Relaxed point defects in K3VS4 (Pnma)

Each is one defect in a periodic cell, named by the atoms that it adds and removes. Nearby atoms may have rearranged, and its site needn't be the most stable one. Unless it was free, the lattice is the bulk crystal's, which may come from another functional.

One interstitial V atom (K24S32V9, charge +5), relaxed in r2SCAN+rVV10:
65
Lattice="-9.0752 0 -9.0773 -9.0752 0 9.0773 -9.0752 10.4563 0" pbc="T T T"
V -15.863 7.782 -8.928
K -13.232 5.839 -7.276
S -15.614 7.798 -6.805
K -17.748 9.985 -6.404
K -12.317 2.526 -5.17
S -15.08 4.424 -5.015
S -5.94 0.576 -4.855
S -9.002 2.215 -4.915
V -20.221 7.904 -4.752
V -16.145 2.698 -4.314
S -11.847 6.004 -4.265
V -6.947 2.354 -4.237
S -21.206 9.693 -4.156
K -14.779 7.679 -3.928
S -18.154 7.891 -3.946
K -18.537 4.904 -2.868
K -9.074 0.315 -2.386
K -9.474 4.352 -2.406
S -11.679 2.15 -2.171
S -16.352 2.796 -2.175
S -6.941 2.459 -2.091
K -13.79 4.529 -1.962
K -4.594 0.414 -1.916
K -14.364 0.462 -1.83
S -17.593 7.48 -1.272
K -20.356 8.952 -1.254
K -10.454 7.591 -0.893
S -13.883 7.568 -0.813
S -22.981 7.826 -0.745
S -7.719 5.956 -0.43
V -20.477 2.844 -0.13
V -15.798 8.1 -0.095
V -11.619 2.43 -0.047
S -15.906 10.14 0.287
S -1.454 1.018 0.419
S -10.716 4.31 0.443
S -19.063 4.645 0.451
S -13.629 2.466 0.706
V -18.241 6.649 0.657
S -10.525 0.795 0.799
S -4.234 2.919 0.776
K -16.655 2.447 1.033
K -7.639 2.822 0.968
S -16.311 6.871 1.708
K -22.417 9.934 1.796
K -13.223 5.533 1.897
S -19.657 7.8 1.873
K -13.114 10.2 1.882
S -11.011 7.858 2.203
K -8.754 5.629 2.641
K -17.681 10.158 2.883
K -18.006 5.104 3.555
K -12.237 2.474 3.674
S -9.05 2.69 3.91
S -15.108 4.134 4.058
S -6.073 0.872 4.182
V -19.935 7.782 4.215
S -21.008 9.509 4.74
S -12.152 6.167 5.017
S -18.039 7.86 5.123
K -14.88 7.924 5.223
K -9.482 0.562 6.406
S -11.68 2.863 6.862
K -14.143 4.857 7.154
S -16.945 9.529 8.633

One interstitial V atom (K24S32V9, charge +3, atomic moments summing to 1.8 μB), loosely relaxed in r2SCAN+rVV10:
65
Lattice="-9.0752 0 -9.0773 -9.0752 0 9.0773 -9.0752 10.4563 0" pbc="T T T"
K -13.387 5.641 -7.487
S -15.482 7.764 -6.916
K -17.585 9.871 -6.465
K -11.918 0.345 -5.969
S -9.203 2.44 -5.26
K -12.228 3.48 -5.318
S -15.263 4.396 -5.152
S -6.093 0.842 -5.131
V -7.183 2.558 -4.467
V -20.048 7.611 -4.509
K -14.873 7.923 -3.994
S -12.189 6.202 -3.886
S -18.031 7.635 -3.72
S -21.133 9.145 -3.486
K -9.577 4.75 -2.697
K -9.541 0.44 -2.636
S -16.342 2.575 -2.391
S -11.932 2.571 -2.416
K -18.607 4.751 -2.383
S -7.266 2.56 -2.331
K -4.983 0.447 -2.165
K -14.121 0.384 -1.881
K -14.204 4.83 -1.841
S -13.622 7.959 -1.085
S -22.749 7.745 -0.802
K -10.392 7.763 -0.754
K -19.528 8.043 -0.791
S -7.599 5.981 -0.558
S -25.746 9.571 -0.556
V -11.756 2.627 -0.278
V -2.602 2.329 -0.091
V -24.732 7.775 0.031
S -16.33 10.122 -0.043
S -16.451 6.434 0.154
V -15.242 8.175 0.236
S -1.475 0.606 0.317
S -10.793 4.46 0.297
S -10.662 0.881 0.357
S -13.714 2.595 0.608
K -8.071 2.912 0.641
S -19.835 4.069 0.719
K -16.841 2.438 0.834
S -4.665 2.076 0.888
V -5.846 0.277 1.647
K -22.299 9.95 1.731
K -13.194 5.655 1.885
S -20.123 7.614 2.2
S -14.312 8.613 2.189
S -10.952 7.958 2.446
K -8.773 5.704 2.597
K -17.86 5.58 2.781
K -18.187 10.061 2.751
K -12.416 2.592 3.682
S -9.184 2.672 3.794
S -6.182 0.761 3.873
S -15.278 4.363 3.974
V -20.184 7.834 4.336
V -7.207 2.658 4.563
S -21.094 9.729 4.757
S -11.929 5.726 4.904
S -18.174 7.82 5.131
K -14.958 7.691 5.25
K -9.546 0.383 6.355
S -11.842 2.567 6.892
K -14.13 4.76 7.016

One interstitial V atom (K24S32V9, charge +4, atomic moments summing to 1 μB), relaxed in r2SCAN+rVV10:
65
Lattice="-9.0752 0 -9.0773 -9.0752 0 9.0773 -9.0752 10.4563 0" pbc="T T T"
K -13.544 5.494 -7.729
S -15.483 7.725 -6.954
K -17.567 9.854 -6.483
K -11.743 0.594 -5.817
K -12.125 3.809 -5.323
S -9.195 2.448 -5.244
S -15.267 4.368 -5.21
S -6.093 0.812 -5.126
V -7.171 2.532 -4.465
V -20.087 7.648 -4.536
K -14.876 7.918 -4.047
S -18.069 7.69 -3.752
S -12.158 6.289 -3.585
S -21.197 9.152 -3.52
K -9.527 0.402 -2.654
K -9.546 4.701 -2.686
S -11.958 2.535 -2.477
S -16.368 2.613 -2.418
K -18.649 4.782 -2.432
S -7.247 2.527 -2.322
K -4.985 0.46 -2.157
K -14.18 0.375 -1.899
K -14.207 4.811 -1.767
S -13.62 8.023 -1.128
S -22.792 7.748 -0.867
K -10.386 7.707 -0.819
K -19.633 8.014 -0.741
S -7.608 5.943 -0.557
S -25.798 9.552 -0.56
V -11.77 2.579 -0.333
V -2.554 2.332 -0.098
V -24.76 7.761 -0.004
S -16.307 10.158 0.185
S -1.471 0.595 0.315
S -10.665 0.829 0.292
S -10.818 4.412 0.256
V -15.093 8.25 0.319
S -16.197 6.462 0.462
S -13.716 2.534 0.574
K -8.098 2.895 0.648
S -19.768 4.077 0.672
K -16.827 2.4 0.858
S -4.606 2.061 0.974
V -5.754 0.307 1.744
K -22.308 9.896 1.709
K -13.194 5.593 1.882
S -13.891 8.837 2.131
S -20.283 7.404 2.291
S -11.013 8.044 2.407
K -8.834 5.724 2.554
K -18.337 10.026 2.74
K -17.879 5.53 2.84
K -12.446 2.547 3.652
S -9.232 2.709 3.803
S -6.33 0.685 3.859
S -15.261 4.329 3.97
V -20.208 7.806 4.406
V -7.257 2.684 4.543
S -21.094 9.732 4.737
S -11.945 5.752 4.845
K -14.967 7.674 5.149
S -18.158 7.826 5.087
K -9.552 0.375 6.339
S -11.845 2.573 6.894
K -14.147 4.772 6.95

One interstitial V atom (K24S32V9, charge +2, atomic moments summing to 2.6 μB), loosely relaxed in r2SCAN+rVV10:
65
Lattice="-9.0752 0 -9.0773 -9.0752 0 9.0773 -9.0752 10.4563 0" pbc="T T T"
K -13.341 5.673 -7.398
S -15.475 7.789 -6.909
K -17.584 9.903 -6.476
K -12.019 0.232 -6.084
S -9.196 2.456 -5.254
K -12.29 3.348 -5.349
S -6.086 0.856 -5.108
S -15.258 4.453 -5.08
V -7.178 2.579 -4.459
V -20.031 7.615 -4.508
S -12.169 6.148 -4.001
K -14.864 7.887 -3.969
S -18.018 7.625 -3.72
S -21.1 9.175 -3.502
K -9.584 4.764 -2.696
K -9.527 0.455 -2.627
S -16.335 2.569 -2.35
S -11.92 2.589 -2.401
K -18.602 4.74 -2.367
S -7.267 2.587 -2.324
K -4.989 0.426 -2.107
K -14.112 0.393 -1.9
K -14.205 4.829 -1.862
S -13.603 7.88 -1.089
S -22.722 7.739 -0.787
K -19.447 8.025 -0.788
K -10.392 7.792 -0.743
S -25.726 9.551 -0.581
S -7.582 5.974 -0.542
V -11.754 2.635 -0.263
V -2.617 2.343 -0.092
S -16.387 10.028 -0.111
S -16.538 6.338 0.048
V -24.71 7.77 0.035
V -15.293 8.081 0.171
S -1.435 0.641 0.315
S -10.772 4.455 0.325
S -10.673 0.883 0.368
S -13.716 2.611 0.616
K -8.051 2.872 0.673
S -19.863 4.113 0.715
K -16.877 2.544 0.816
S -4.635 2.06 0.876
V -5.923 0.239 1.608
K -22.297 9.972 1.746
K -13.201 5.689 1.867
S -20.085 7.698 2.185
S -14.441 8.55 2.169
S -10.913 7.923 2.443
K -8.738 5.695 2.613
K -17.864 5.602 2.753
K -18.159 10.116 2.786
K -12.406 2.623 3.702
S -9.193 2.713 3.832
S -6.196 0.842 3.863
S -15.278 4.388 3.979
V -20.173 7.838 4.323
V -7.197 2.687 4.599
S -21.112 9.706 4.794
S -11.938 5.748 4.926
S -18.172 7.821 5.142
K -14.939 7.697 5.24
K -9.547 0.407 6.354
S -11.847 2.564 6.877
K -14.101 4.747 7.062

V in place of one S atom (K24S31V9, charge -1), loosely relaxed in r2SCAN+rVV10:
64
Lattice="-9.0752 0 -9.0773 -9.0752 0 9.0773 -9.0752 10.4563 0" pbc="T T T"
K -13.21 5.659 -7.274
S -15.357 7.943 -6.833
K -17.688 10.036 -6.435
K -12.38 2.609 -5.378
S -9.107 2.613 -5.227
S -15.208 4.583 -5.159
S -6.077 0.845 -5.017
V -20.141 7.938 -4.706
V -15.917 2.596 -4.475
V -7.115 2.617 -4.387
S -12.083 5.957 -4.08
S -21.153 9.712 -4.069
K -14.91 7.685 -3.783
S -18.148 7.935 -3.846
K -9.493 0.477 -2.642
K -9.491 4.749 -2.642
S -16.839 2.617 -2.386
K -18.798 5.117 -2.437
S -11.755 2.615 -2.245
S -7.236 2.613 -2.24
K -14.148 0.548 -1.952
K -14.157 4.677 -1.952
K -4.957 0.439 -1.939
K -10.329 7.646 -0.769
S -13.555 7.748 -0.767
S -22.624 7.934 -0.762
K -19.4 8.054 -0.765
S -16.615 6.031 -0.472
S -7.464 6.091 -0.464
S -16.54 9.601 -0.451
S -25.678 9.662 -0.472
V -2.536 2.609 -0.205
V -11.605 2.615 -0.103
V -15.527 7.785 0.116
V -24.599 7.901 0.116
S -1.537 0.836 0.48
S -19.692 4.38 0.492
S -10.542 0.863 0.566
S -4.549 2.61 0.572
S -10.539 4.37 0.56
S -13.627 2.613 0.691
K -16.897 2.609 0.764
K -7.67 2.604 0.872
K -13.202 10.017 1.798
K -13.094 5.673 1.881
K -22.175 10.016 1.889
S -19.997 7.749 2.232
S -15.356 7.734 2.243
S -10.914 7.943 2.225
K -17.694 5.647 2.639
K -8.594 5.892 2.608
K -17.66 9.8 2.636
K -12.477 2.628 3.742
S -6.096 0.624 3.921
S -15.161 4.398 4.073
V -20.147 7.735 4.377
V -8.802 2.64 4.683
S -12.116 6.151 4.951
S -21.203 9.508 4.973
S -18.152 7.744 5.233
K -14.898 7.977 5.293
K -9.71 0.119 6.62
S -11.666 2.61 6.707
K -14.027 4.789 7.14

V in place of one K atom (K23S32V9, charge +4), loosely relaxed in r2SCAN+rVV10:
64
Lattice="-9.0752 0 -9.0773 -9.0752 0 9.0773 -9.0752 10.4563 0" pbc="T T T"
K -13.061 5.604 -7.155
S -15.312 7.657 -6.677
K -17.569 9.949 -6.299
K -12.325 2.353 -5.276
S -9.086 2.575 -5.256
S -5.962 0.88 -4.993
V -20.141 7.908 -4.77
V -7.091 2.627 -4.407
S -15.763 4.121 -4.335
S -21.225 9.671 -4.185
S -18.197 7.955 -3.845
S -12.084 6.554 -3.58
K -15.112 7.967 -3.589
K -9.536 0.497 -2.698
K -18.439 5.03 -2.708
K -9.514 4.749 -2.568
S -7.219 2.637 -2.274
S -11.78 2.668 -2.314
S -17.106 1.577 -2.158
K -4.952 0.496 -1.97
K -13.938 0.34 -1.827
K -13.993 4.814 -1.732
K -10.17 8.004 -0.876
S -13.524 7.927 -0.752
K -19.406 8.002 -0.752
S -22.607 7.742 -0.634
S -1.384 0.798 -0.463
S -16.568 6.141 -0.52
S -16.539 9.69 -0.518
S -7.569 6.137 -0.436
V -11.654 2.548 -0.178
S -25.48 9.712 -0.118
V -15.512 7.912 0.098
V -24.568 7.795 0.263
S -10.711 0.705 0.386
S -19.512 4.288 0.41
S -4.36 2.553 0.535
S -13.677 2.598 0.57
S -10.57 4.219 0.601
K -7.866 2.424 0.715
K -16.732 2.534 0.933
K -13.096 9.977 1.746
K -13.108 5.765 1.781
K -22.384 10.046 1.804
S -15.354 7.881 2.229
S -10.826 7.932 2.178
S -20.106 7.907 2.483
K -17.699 9.839 2.484
K -17.617 5.699 2.554
K -8.667 5.724 2.618
K -12.522 2.859 3.457
S -6.207 0.776 3.979
S -15.191 4.424 4.03
S -9.541 2.006 4.102
V -19.879 7.944 4.586
V -7.493 2.176 4.863
S -12.041 6.083 4.89
S -17.894 7.605 5.14
K -14.76 7.823 5.292
S -20.367 10.013 5.511
V -10.186 1.283 6.245
S -11.691 2.942 6.494
K -14.179 4.898 7.086
V -11.529 2.686 8.696

V in place of one K atom (K23S32V9, charge +2, atomic moments summing to 1.8 μB), relaxed in r2SCAN+rVV10:
64
Lattice="-9.0752 0 -9.0773 -9.0752 0 9.0773 -9.0752 10.4563 0" pbc="T T T"
K -13.062 5.636 -7.03
S -15.355 7.679 -6.681
K -17.583 9.965 -6.456
K -12.398 2.432 -5.293
S -9.108 2.547 -5.25
S -5.995 0.828 -4.994
V -20.149 7.933 -4.792
S -15.68 4.252 -4.558
V -7.105 2.587 -4.418
S -21.232 9.694 -4.205
S -18.189 7.973 -3.893
S -12.108 6.435 -3.744
K -15.073 7.937 -3.605
K -9.549 0.461 -2.708
K -18.435 5.034 -2.747
K -9.543 4.73 -2.584
S -11.815 2.629 -2.32
S -7.225 2.599 -2.283
S -16.953 1.945 -2.116
K -4.884 0.463 -1.972
K -14.024 0.336 -1.848
K -14.049 4.771 -1.802
K -10.199 8.003 -0.922
S -13.542 7.88 -0.714
K -19.385 7.958 -0.717
S -22.584 7.678 -0.619
S -16.579 6.105 -0.481
S -16.535 9.679 -0.484
S -7.541 5.981 -0.387
S -1.356 0.817 -0.282
S -25.538 9.509 -0.331
V -11.676 2.526 -0.182
V -15.521 7.888 0.126
V -24.571 7.697 0.247
S -10.685 0.707 0.366
S -19.567 4.329 0.453
S -13.693 2.559 0.59
S -4.387 2.564 0.557
S -10.604 4.224 0.552
K -7.826 2.488 0.768
K -16.778 2.655 0.936
K -13.12 10.013 1.741
K -13.127 5.727 1.791
K -22.336 9.988 1.819
S -10.862 7.944 2.149
S -15.363 7.872 2.261
S -20.033 7.933 2.467
K -17.655 5.709 2.598
K -8.724 5.714 2.621
K -17.679 9.904 2.595
K -12.493 2.763 3.509
S -9.474 2.137 4.041
S -15.185 4.372 4.015
S -6.166 0.853 4.057
V -19.895 7.963 4.602
V -7.466 2.329 4.838
S -12.048 6.111 4.862
S -17.911 7.551 5.166
K -14.781 7.849 5.346
S -20.342 9.967 5.527
V -10.052 1.363 6.341
S -11.69 2.951 6.54
K -14.145 4.847 7.096
V -11.524 2.671 8.737

V in place of one K atom (K23S32V9, charge +3, atomic moments summing to 1 μB), relaxed in r2SCAN+rVV10:
64
Lattice="-9.0752 0 -9.0773 -9.0752 0 9.0773 -9.0752 10.4563 0" pbc="T T T"
V -15.496 7.68 -8.828
K -13.099 5.607 -7.056
S -15.349 7.676 -6.679
K -17.557 9.971 -6.452
K -12.377 2.373 -5.279
S -9.103 2.549 -5.278
S -5.967 0.85 -5.005
V -20.145 7.922 -4.788
S -15.67 4.202 -4.506
V -7.101 2.599 -4.439
S -21.235 9.677 -4.193
S -18.191 7.969 -3.888
S -12.081 6.511 -3.615
K -15.11 7.938 -3.603
K -18.438 5.026 -2.764
K -9.55 0.469 -2.717
K -9.517 4.719 -2.576
S -11.802 2.643 -2.318
S -7.224 2.607 -2.305
S -16.975 1.839 -2.122
K -4.945 0.476 -1.969
K -13.983 0.311 -1.825
K -14.031 4.784 -1.765
K -10.176 7.916 -0.869
S -13.55 7.903 -0.727
K -19.407 7.967 -0.75
S -22.585 7.66 -0.614
S -16.588 6.106 -0.499
S -16.562 9.672 -0.499
S -7.522 5.945 -0.367
S -1.24 0.887 -0.311
S -25.545 9.485 -0.35
V -11.672 2.542 -0.18
V -15.538 7.891 0.113
S -10.696 0.716 0.387
S -19.598 4.395 0.392
S -4.349 2.529 0.557
S -13.696 2.577 0.572
S -10.607 4.241 0.564
K -7.839 2.513 0.719
K -16.754 2.737 0.923
K -13.131 5.758 1.784
K -22.397 10.016 1.764
K -13.131 9.982 1.761
S -15.393 7.874 2.247
S -10.85 7.954 2.156
S -20.09 7.955 2.52
K -17.697 9.917 2.547
K -17.666 5.714 2.579
K -8.714 5.72 2.642
K -12.504 2.831 3.468
S -6.189 0.819 4.029
S -15.202 4.397 3.998
S -9.507 2.153 4.125
V -19.87 7.952 4.629
V -7.46 2.284 4.846
S -12.036 6.087 4.851
S -17.888 7.567 5.166
K -14.755 7.831 5.327
S -20.296 10.005 5.609
V -10.086 1.291 6.37
S -11.687 2.905 6.522
K -14.145 4.852 7.064
V -11.512 2.701 8.719

V in place of one K atom (K23S32V9, charge +1, atomic moments summing to 2.6 μB), relaxed in r2SCAN+rVV10:
64
Lattice="-9.0752 0 -9.0773 -9.0752 0 9.0773 -9.0752 10.4563 0" pbc="T T T"
K -13.059 5.626 -7.036
S -15.359 7.689 -6.682
K -17.616 9.974 -6.474
K -12.435 2.509 -5.285
S -9.129 2.554 -5.249
S -6.042 0.813 -4.987
V -20.141 7.914 -4.788
S -15.598 4.29 -4.603
V -7.126 2.586 -4.417
S -21.204 9.687 -4.204
S -18.18 7.942 -3.886
S -12.122 6.38 -3.784
K -15.035 7.894 -3.608
K -9.544 0.446 -2.696
K -18.467 4.962 -2.747
K -9.559 4.763 -2.587
S -11.802 2.62 -2.304
S -7.258 2.611 -2.282
S -16.827 2.006 -2.123
K -4.893 0.482 -1.957
K -14.023 0.348 -1.859
K -14.066 4.746 -1.811
K -10.21 8.087 -0.958
K -19.386 7.911 -0.709
S -13.537 7.881 -0.699
S -22.589 7.687 -0.623
S -16.573 6.113 -0.492
S -16.542 9.678 -0.465
S -7.556 6.005 -0.396
S -1.331 0.826 -0.272
S -25.524 9.53 -0.323
V -11.668 2.519 -0.165
V -15.518 7.888 0.133
V -24.574 7.712 0.247
S -10.678 0.702 0.384
S -19.575 4.38 0.386
S -13.684 2.556 0.614
S -4.385 2.565 0.599
S -10.592 4.217 0.563
K -7.786 2.474 0.804
K -16.817 2.671 0.91
K -13.095 10.021 1.745
K -13.128 5.709 1.799
K -22.323 9.984 1.862
S -10.854 7.91 2.152
S -15.363 7.86 2.267
S -20.037 7.929 2.432
K -17.69 5.716 2.603
K -8.699 5.69 2.635
K -17.681 9.908 2.656
K -12.471 2.697 3.546
S -6.11 0.845 4.039
S -15.193 4.359 4.003
S -9.417 2.178 4.056
V -19.947 7.97 4.582
V -7.382 2.354 4.837
S -12.069 6.112 4.87
S -17.944 7.601 5.171
K -14.804 7.864 5.35
S -20.482 9.946 5.416
V -9.987 1.349 6.33
S -11.793 2.887 6.549
K -14.143 4.831 7.121
V -11.532 2.679 8.71
